Relaxed crystal structures

Ca2C3 (C2/m), relaxed in r2SCAN:
{"group": "C2/m", "cell": {"a": 5.379, "b": 5.281, "c": 6.542, "beta": 128.37}, "sites": [["Ca", "4i", 0.5948, 0, 0.2826], ["C", "2a", 0, 0, 0], ["C", "4i", 0.0391, 0, 0.2218]]}

CaMg2N2 (P-3m1), relaxed in r2SCAN:
{"group": "P-3m1", "cell": {"a": 3.53, "c": 6.055}, "sites": [["Ca", "1a", 0, 0, 0], ["Mg", "2d", "1/3", "2/3", 0.3598], ["N", "2d", "1/3", "2/3", 0.733]]}

CaAl2C2 (P-3m1), relaxed in r2SCAN:
{"group": "P-3m1", "cell": {"a": 3.461, "c": 6.248}, "sites": [["Ca", "1a", 0, 0, 0], ["Al", "2d", "1/3", "2/3", 0.365], ["C", "2d", "1/3", "2/3", 0.7107]]}

CaBe2N2 (P-3m1), relaxed in r2SCAN:
{"group": "P-3m1", "cell": {"a": 3.085, "c": 5.523}, "sites": [["Ca", "1a", 0, 0, 0], ["Be", "2d", "1/3", "2/3", 0.3878], ["N", "2d", "1/3", "2/3", 0.7013]]}

CaZnBeN2 (P3m1), relaxed in r2SCAN:
{"group": "P3m1", "cell": {"a": 3.335, "c": 5.69}, "sites": [["Ca", "1a", 0, 0, 0], ["Zn", "1b", "1/3", "2/3", 0.3796], ["Be", "1c", "2/3", "1/3", 0.6258], ["N", "1b", "1/3", "2/3", 0.7371], ["N", "1c", "2/3", "1/3", 0.2993]]}

LiCaAlN2 (P3m1), relaxed in r2SCAN:
{"group": "P3m1", "cell": {"a": 3.336, "c": 5.769}, "sites": [["Ca", "1a", 0, 0, 0], ["Al", "1b", "1/3", "2/3", 0.4345], ["Li", "1c", "2/3", "1/3", 0.6826], ["N", "1b", "1/3", "2/3", 0.7575], ["N", "1c", "2/3", "1/3", 0.3222]]}

Ca2BeN2 (I4/mmm), relaxed in r2SCAN:
{"group": "I4/mmm", "cell": {"a": 3.544, "c": 11.503}, "sites": [["Ca", "4e", 0, 0, 0.3442], ["Be", "2a", 0, 0, 0], ["N", "4e", 0, 0, 0.1334]]}

NaCaBN2 (I4mm), relaxed in r2SCAN:
{"group": "I4mm", "cell": {"a": 3.525, "c": 10.814}, "sites": [["Ca", "2a", 0, 0, 0.342], ["Na", "2a", 0, 0, 0.6496], ["B", "2a", 0, 0, 0.006], ["N", "2a", 0, 0, 0.1286], ["N", "2a", 0, 0, 0.8799]]}

KCaBN2 (I4mm), relaxed in r2SCAN:
{"group": "I4mm", "cell": {"a": 3.79, "c": 10.955}, "sites": [["Ca", "2a", 0, 0, 0.333], ["K", "2a", 0, 0, 0.631], ["B", "2a", 0, 0, 0.0038], ["N", "2a", 0, 0, 0.1248], ["N", "2a", 0, 0, 0.879]]}

NaCaCuO2 (I4mm), relaxed in LAK:
{"group": "I4mm", "cell": {"a": 3.393, "c": 12.324}, "sites": [["Ca", "2a", 0, 0, 0.329], ["Na", "2a", 0, 0, 0.6523], ["Cu", "2a", 0, 0, 0.0045], ["O", "2a", 0, 0, 0.1514], ["O", "2a", 0, 0, 0.8532]]}

NaCaAgO2 (I4mm), relaxed in LAK:
{"group": "I4mm", "cell": {"a": 3.368, "c": 13.417}, "sites": [["Ca", "2a", 0, 0, 0.32], ["Na", "2a", 0, 0, 0.6574], ["Ag", "2a", 0, 0, 0.0034], ["O", "2a", 0, 0, 0.1573], ["O", "2a", 0, 0, 0.8446]]}

CaMgBeN2 (I4mm), relaxed in r2SCAN:
{"group": "I4mm", "cell": {"a": 3.38, "c": 11.182}, "sites": [["Ca", "2a", 0, 0, 0.352], ["Mg", "2a", 0, 0, 0.6745], ["Be", "2a", 0, 0, 0.0058], ["N", "2a", 0, 0, 0.1431], ["N", "2a", 0, 0, 0.8697]]}
